Relaxed surfaces of TaVMn2 (Fm-3m)

Miller indices refer to the conventional cell with roughly a = 5.9 Å. A slab's termination, or an adsorbate's site, needn't be the most stable one. Unless it was free, the lattice is the bulk crystal's, which may come from another functional.

A (110) slab (14 Mn, 7 Ta and 7 V atoms), relaxed in r2SCAN:
28
Lattice="4.1807 0 0 0 5.9125 0 0 0 27.4422" pbc="T T F"
Ta 0 0 7.393
Mn 2.09 1.488 7.597
V 0 2.956 7.558
Mn 2.09 4.425 7.597
V 2.09 0 9.469
Mn 0 1.465 9.527
Mn 0 4.447 9.527
Ta 2.09 2.956 9.57
Ta 0 0 11.617
Mn 2.09 1.475 11.646
Mn 2.09 4.438 11.646
V 0 2.956 11.651
V 2.09 0 13.721
Mn 0 1.476 13.721
Ta 2.09 2.956 13.721
Mn 0 4.436 13.721
Ta 0 0 15.825
Mn 2.09 1.475 15.796
V 0 2.956 15.791
Mn 2.09 4.438 15.796
Mn 0 1.465 17.915
Ta 2.09 2.956 17.872
Mn 0 4.447 17.915
V 2.09 0 17.973
Mn 2.09 1.488 19.845
Mn 2.09 4.425 19.845
V 0 2.956 19.884
Ta 0 0 20.049

A (111) slab (10 Mn, 5 Ta and 5 V atoms), relaxed in r2SCAN with the first 10 atoms held:
20
Lattice="4.1807 0 0 -2.0904 3.6206 0 0 0 31.1144" pbc="T T F"
V 2.09 1.207 11.717
Mn 0 0 12.57
Ta 0 2.414 13.424
Mn 2.09 1.207 14.277
V 0 0 15.131
Mn 0 2.414 15.984
Ta 2.09 1.207 16.837
Mn 0 0 17.691
V 0 2.414 18.544
Mn 2.09 1.207 19.397
Mn 0 0 7.655
V 0 2.414 8.387
Mn 2.09 1.207 9.1
Ta 0 0 9.982
Mn 0 2.414 10.845
Ta 0 0 20.258
Mn 0 2.414 21.165
V 2.09 1.207 22.049
Mn 0 0 22.724
Ta 0 2.414 23.564

A (100) slab (10 Mn, 5 Ta and 5 V atoms), relaxed in r2SCAN with the first 8 atoms held:
20
Lattice="4.1807 0 0 0 4.1807 0 0 0 28.203" pbc="T T F"
Ta 0 0 11.884
V 2.09 2.09 11.884
Mn 2.09 0 13.362
Mn 0 2.09 13.362
V 0 0 14.841
Ta 2.09 2.09 14.841
Mn 2.09 0 16.319
Mn 0 2.09 16.319
Mn 2.09 0 7.65
Mn 0 2.09 7.65
V 0 0 8.859
Ta 2.09 2.09 8.929
Mn 2.09 0 10.469
Mn 0 2.09 10.469
Ta 0 0 17.771
V 2.09 2.09 17.784
Mn 2.09 0 19.318
Mn 0 2.09 19.318
V 0 0 20.571
Ta 2.09 2.09 20.731

A (331) slab (32 Mn, 16 Ta and 16 V atoms), relaxed in r2SCAN:
64
Lattice="4.1807 0 0 0 18.2234 0 0 0 25.7513" pbc="T T F"
Ta 0 18.217 7.582
Mn 0 7.691 8.037
Mn 2.09 16.827 7.971
V 0 15.365 8.248
V 2.09 6.223 8.331
Mn 0 4.805 8.639
Mn 2.09 13.962 8.608
Ta 2.09 3.309 8.708
Ta 0 12.441 8.74
Mn 0 1.876 9.194
Mn 2.09 11 9.215
V 2.09 0.487 9.429
V 0 9.545 9.512
Mn 2.09 8.15 9.81
Mn 0 17.278 9.82
Ta 0 6.73 10.204
Ta 2.09 15.838 10.21
Mn 2.09 5.271 10.487
Mn 0 14.375 10.495
V 0 3.841 10.772
V 2.09 12.941 10.756
Mn 2.09 2.442 11.132
Mn 0 11.537 11.13
Ta 0 0.974 11.512
Ta 2.09 10.089 11.487
Mn 0 8.657 11.872
Mn 2.09 17.761 11.871
V 2.09 7.207 12.226
V 0 16.311 12.238
Mn 0 5.758 12.559
Mn 2.09 14.868 12.55
Ta 2.09 4.324 12.89
Ta 0 13.42 12.861
Mn 0 2.876 13.201
Mn 2.09 11.986 13.192
V 2.09 1.433 13.513
V 0 10.537 13.526
Mn 2.09 9.087 13.879
Mn 0 18.206 13.88
Ta 2.09 16.77 14.239
Ta 0 7.655 14.265
Mn 2.09 6.207 14.621
Mn 0 15.302 14.62
V 0 4.803 14.996
V 2.09 13.902 14.979
Mn 2.09 3.369 15.256
Mn 0 12.472 15.264
Ta 0 1.906 15.541
Ta 2.09 11.013 15.547
Mn 2.09 0.466 15.931
Mn 0 9.594 15.941
V 2.09 8.199 16.239
V 0 17.257 16.323
Mn 0 6.743 16.536
Mn 2.09 15.868 16.557
Ta 2.09 5.303 17.011
Ta 0 14.435 17.043
Mn 0 3.782 17.143
Mn 2.09 12.939 17.112
V 0 11.521 17.42
V 2.09 2.378 17.503
Mn 2.09 10.053 17.715
Mn 0 0.917 17.78
Ta 2.09 17.751 18.169

A (211) slab (18 Mn, 9 Ta and 9 V atoms), relaxed in r2SCAN:
36
Lattice="4.1807 0 0 0 10.2407 0 0 0 24.555" pbc="T T F"
Ta 0 0.09 7.489
Mn 0 2.484 7.64
V 0 5.171 7.679
Mn 0 7.782 7.705
V 2.09 1.716 8.611
Ta 2.09 6.86 8.609
Mn 2.09 4.315 8.67
Mn 2.09 9.476 8.664
Mn 0 0.811 9.85
Mn 0 5.94 9.839
V 0 8.517 9.797
Ta 0 3.367 9.866
Mn 2.09 2.541 11.078
V 2.09 5.114 11.056
Mn 2.09 7.654 11.053
Ta 2.09 10.224 11.064
V 0 1.707 12.277
Mn 0 4.271 12.259
Ta 0 6.827 12.277
Mn 0 9.384 12.296
Mn 2.09 0.873 13.477
Ta 2.09 3.43 13.491
Mn 2.09 6 13.502
V 2.09 8.541 13.499
Ta 0 0.046 14.689
Mn 0 2.602 14.705
Mn 0 7.714 14.716
V 0 5.138 14.758
V 2.09 1.698 15.944
Mn 2.09 4.178 15.891
Ta 2.09 6.794 15.946
Mn 2.09 9.34 15.885
Mn 0 0.93 16.915
Mn 0 5.872 16.85
V 0 8.483 16.876
Ta 0 3.324 17.066
